Relaxed crystal structures

KGaO2 (P212121), relaxed in r2SCAN:
{"group": "P2_12_12_1", "cell": {"a": 5.617, "b": 5.617, "c": 7.609}, "sites": [["K", "4a", 0.0309, 0.243, 0.3762], ["Ga", "4a", 0.004, 0.7321, 0.6247], ["O", "4a", 0.1254, 0.4602, 0.7298], ["O", "4a", 0.2296, 0.1264, 0.0265]]}

KSbO3 (I213), relaxed in r2SCAN:
{"group": "I2_13", "cell": {"a": 8.457}, "sites": [["Sb", "8a", 0.1215, 0.1215, 0.1215], ["K", "8a", 0.3526, 0.3526, 0.3526], ["O", "24c", 0.1221, 0.1131, 0.3594]]}

KGaO2 (P212121), relaxed in PBEsol:
{"group": "P2_12_12_1", "cell": {"a": 5.609, "b": 5.61, "c": 7.592}, "sites": [["K", "4a", 0.0309, 0.2446, 0.3758], ["Ga", "4a", 0.0028, 0.7329, 0.6248], ["O", "4a", 0.13, 0.4612, 0.7295], ["O", "4a", 0.2314, 0.1216, 0.0257]]}
